Relaxed surfaces of Mg3Sn5O13 (P-1)

Miller indices refer to the conventional cell with roughly a = 5.9 Å, b = 5.4 Å, c = 18.5 Å, alpha = 90.2°, beta = 95.3°, gamma = 62.6°. A slab's termination, or an adsorbate's site, needn't be the most stable one. Unless it was free, the lattice is the bulk crystal's, which may come from another functional.

A (104) slab (24 Mg, 104 O and 40 Sn atoms), relaxed in r2SCAN+rVV10:
168
Lattice="5.3064 0 0 -0.1122 28.5559 0 0 0 27.4728" pbc="T T F"
O 0.887 11.292 7.198
O 3.496 20.25 7.436
O 0.903 0.747 7.625
O 1.559 24.431 7.819
O 3.298 9.977 7.904
O 4.291 4.912 8.112
O 0.664 18.988 8.056
O 3.224 28.099 8.214
Sn 2.373 12.008 8.256
Mg 2.312 26.308 8.275
Sn 5.034 20.958 8.398
O 4.373 22.87 8.43
O 0.6 8.515 8.511
O 1.759 13.892 8.497
Sn 2.465 1.406 8.623
O 1.836 3.339 8.627
Mg 5.052 6.745 8.61
Sn 5.106 10.428 8.652
O 3.256 17.507 8.819
O 0.467 26.602 8.838
O 4.235 12.325 8.878
Sn -0.064 24.644 8.904
O 3.174 7.077 9.038
Sn 2.433 19.45 8.952
O 1.545 21.366 9.039
Mg 2.495 23.108 9.009
Mg 2.419 15.692 9.116
Sn 5.013 28.422 9.058
Mg 5.279 3.62 9.204
Sn 2.668 5.103 9.206
O 4.306 1.854 9.395
Sn 2.397 8.857 9.374
Mg -0.04 13.912 9.373
O 0.525 16.073 9.623
Sn 5.072 17.966 9.567
O 3.4 25.185 9.577
O 1.568 10.86 9.803
O 0.836 5.631 9.899
O 4.222 19.912 10.034
O 1.495 0.739 10.3
O 4.109 9.71 10.472
O 3.637 14.907 10.501
O 0.96 24.037 10.559
O 1.405 18.763 10.67
O 3.652 4.466 10.874
O 4.268 28.136 10.985
O 3.43 22.913 11.201
O 1.672 8.543 11.27
O 0.724 13.723 11.266
Mg 5.21 1.612 11.434
O 0.797 3.418 11.491
Sn 2.606 24.955 11.496
Sn 5.18 15.777 11.629
O 4.387 17.621 11.559
Mg 2.522 10.643 11.656
O 1.742 26.723 11.674
Sn 2.622 0.04 11.93
Sn 0.011 5.334 11.858
O 4.454 7.135 11.925
O 3.371 12.393 11.915
Mg 5.197 19.676 11.976
O 0.697 21.52 11.991
Sn 2.546 14.22 12.137
O 3.41 1.881 12.225
Sn 5.2 9.021 12.157
O 1.735 16.09 12.273
Mg 2.472 17.977 12.28
Sn 5.197 23.362 12.276
O 4.392 25.224 12.347
Mg -0.094 27.008 12.422
Sn 2.576 3.651 12.502
O 0.714 10.849 12.488
Mg 2.629 7.477 12.679
Sn 2.53 21.857 12.724
O 0.831 0.498 12.843
O 1.809 5.646 12.762
Sn 5.16 12.577 12.796
O 3.288 19.98 12.793
O 3.431 9.509 13.113
O 4.316 14.714 13.131
O 1.72 23.87 13.109
O 4.24 4.582 13.525
O 0.947 18.849 13.594
O 3.584 27.949 13.648
O 1.479 13.555 13.825
O 0.936 8.366 13.947
O 4.117 22.655 13.879
O 0.747 26.79 14.342
O 1.745 3.439 14.36
O 3.344 17.634 14.364
O 4.345 12.45 14.63
Sn 0.016 0.371 14.677
O 3.367 7.302 14.71
Sn 2.533 19.647 14.749
O 1.776 21.524 14.68
Mg 2.547 5.471 14.794
O 4.462 2.099 14.984
Sn 2.6 9.297 14.97
Mg 5.158 14.496 15.051
O 0.672 16.28 15.126
O 1.766 11.067 15.248
Sn 5.173 18.142 15.197
Mg 2.591 23.527 15.192
O 3.328 25.414 15.2
Sn 5.283 3.927 15.316
Sn 2.517 27.284 15.336
O 0.722 5.813 15.547
Sn 2.553 12.908 15.543
O 4.366 19.984 15.482
Mg 5.172 21.828 15.496
O 1.805 0.555 15.558
Sn 5.165 7.614 15.615
Mg 2.654 2.305 15.817
O 3.321 14.781 15.799
Sn 5.19 25.727 15.844
O 0.677 23.883 15.913
O 4.379 9.53 15.981
Mg -0.034 11.336 16.038
Sn 2.457 16.549 15.977
O 3.504 4.405 16.202
O 4.34 27.781 16.207
O 1.634 18.591 16.272
O 0.795 13.368 16.488
O 1.524 8.482 16.599
O 3.658 22.741 16.803
O 4.104 17.467 16.914
O 1.066 3.238 17.001
O 1.427 26.597 16.972
O 3.681 12.209 17.172
O 0.842 21.592 17.439
O 4.34 7.317 17.574
O 3.608 2.088 17.67
O 4.538 25.431 17.85
O 1.664 16.319 17.896
Sn -0.009 23.538 17.906
Sn 2.779 4.091 18.099
O 0.87 11.094 18.078
Mg 5.103 27.592 18.1
Sn 2.507 7.845 18.266
Mg 5.203 9.328 18.269
O 2.002 5.871 18.434
Sn 0.05 13.082 18.415
O 3.519 20.138 18.433
Mg 2.645 25.812 18.357
Mg 2.568 18.396 18.463
Sn 2.631 22.054 18.521
O 0.941 0.623 18.595
O 4.597 14.901 18.635
Sn 5.128 16.86 18.569
O 1.807 23.997 18.654
Sn 0.07 2.52 18.821
O 3.34 9.609 18.845
Sn 2.71 11.542 18.85
Mg 0.124 6.203 18.862
O 4.576 4.433 18.962
O 0.691 18.634 19.042
O 3.304 27.612 18.975
Sn 0.03 20.546 19.075
Sn 2.803 0.94 19.217
Mg 2.752 15.196 19.198
O 1.84 13.404 19.259
O 0.884 8.036 19.361
O 4.399 22.516 19.417
O 1.878 2.971 19.569
O 3.505 17.073 19.654
O 4.273 12.201 19.848
O 1.567 21.254 20.037
O 4.289 1.656 20.275

A (100) slab (18 Mg, 78 O and 30 Sn atoms), relaxed in r2SCAN+rVV10:
126
Lattice="5.3064 0 0 -0.1308 18.2333 0 0 0 31.4797" pbc="T T F"
O 0.295 10.477 7.197
Mg 5.043 12.26 7.583
O 3.194 12.487 7.741
O 0.587 13.873 8.401
Sn 0.339 9.411 8.746
O 4.974 7.501 8.778
O 3.365 15.465 8.845
Sn 2.462 13.614 9.069
O 0.805 16.828 9.077
O 3.251 0.3 9.431
Mg 5.157 0.077 9.614
O 2.086 9.168 9.569
Sn 5.146 15.172 9.79
O 0.652 1.809 10.032
O 4.671 10.685 10.005
Sn 5.115 6.244 10.248
Sn 2.453 16.742 10.255
O 3.409 3.305 10.49
O 1.754 12.263 10.475
Mg 2.814 10.611 10.646
O 0.822 4.623 10.696
O 4.172 13.571 10.676
Sn 2.484 1.502 10.812
O 3.249 6.13 10.828
O 1.643 14.936 10.83
Mg 2.454 7.884 10.92
O 4.326 16.656 11.089
Sn 5.135 2.886 11.547
O 0.676 7.458 11.525
Sn -0.005 11.97 11.458
O 1.592 18.031 11.735
Sn 2.555 4.567 11.972
O 3.449 9.061 12.071
Mg 2.584 13.546 12.079
O 4.106 1.217 12.187
O 1.007 10.294 12.316
O 1.669 2.693 12.463
O 3.51 11.708 12.466
Mg 5.069 17.648 12.673
O 4.353 4.225 12.84
Sn 5.222 8.638 12.94
O 0.786 13.15 12.903
O 1.782 5.611 13.475
O 3.399 14.679 13.493
Sn 2.651 10.258 13.639
Mg 2.679 0.982 13.765
O 0.725 16.108 13.948
O 4.384 7.069 13.99
Mg -0.035 5.236 14.248
O 1.578 8.479 14.239
Sn 5.176 14.195 14.277
O 3.605 17.492 14.264
O 0.765 0.669 14.511
O 4.443 9.766 14.516
Sn 2.553 15.83 14.926
Sn 2.599 6.75 14.956
O 1.822 11.368 15.039
O 3.455 2.278 15.077
O 0.846 3.783 15.492
O 4.357 12.81 15.522
Sn -0.094 17.272 15.626
Mg 0.003 11.074 15.722
O 1.506 14.158 15.692
O 3.679 5.098 15.788
Mg 5.182 8.182 15.758
Sn 5.279 1.984 15.854
O 0.828 6.446 15.958
O 4.339 15.473 15.988
O 3.363 7.888 16.441
O 1.73 16.978 16.403
Sn 2.586 12.506 16.524
Sn 2.632 3.425 16.554
O 4.551 0.354 16.969
O 0.742 9.489 16.964
O 1.58 1.764 17.216
Sn 0.009 5.061 17.202
O 3.607 10.777 17.241
Mg -0.086 14.02 17.231
O 4.46 3.147 17.531
O 0.801 12.187 17.489
Mg 2.637 0.041 17.715
Sn 2.534 8.998 17.841
O 1.786 4.576 17.987
O 3.403 13.645 18.005
Sn -0.037 10.618 18.539
O 4.399 6.106 18.577
O 0.832 15.031 18.64
Mg 0.115 1.608 18.807
O 1.675 7.548 19.014
O 3.516 16.563 19.017
O 4.178 8.962 19.164
O 1.079 18.039 19.293
Mg 2.601 5.709 19.4
O 1.736 10.195 19.408
Sn 2.63 14.689 19.508
O 3.593 1.225 19.745
Sn 0.05 16.37 19.933
Sn 5.19 7.286 20.022
O 4.509 11.798 19.955
O 0.859 2.6 20.391
O 3.542 4.32 20.649
Mg 2.731 11.372 20.56
O 1.936 13.126 20.651
Sn 2.701 17.754 20.668
O 1.013 5.685 20.804
Mg 2.371 8.644 20.834
O 4.363 14.632 20.784
O 3.431 6.993 21.005
O 1.776 15.95 20.99
Sn 2.732 2.514 21.225
Sn 0.07 13.012 21.231
O 4.533 17.447 21.448
O 0.514 8.571 21.475
Sn 0.039 4.083 21.689
Mg 0.158 0.946 21.865
O 3.099 10.088 21.911
O 2.065 0.722 22.049
O 4.38 2.427 22.402
Sn 2.723 5.642 22.411
O 1.82 3.791 22.635
Sn 4.846 9.845 22.734
O 0.211 11.755 22.701
O 4.598 5.383 23.079
O 1.991 6.769 23.739
Mg 0.142 6.996 23.897
O 4.89 8.779 24.283
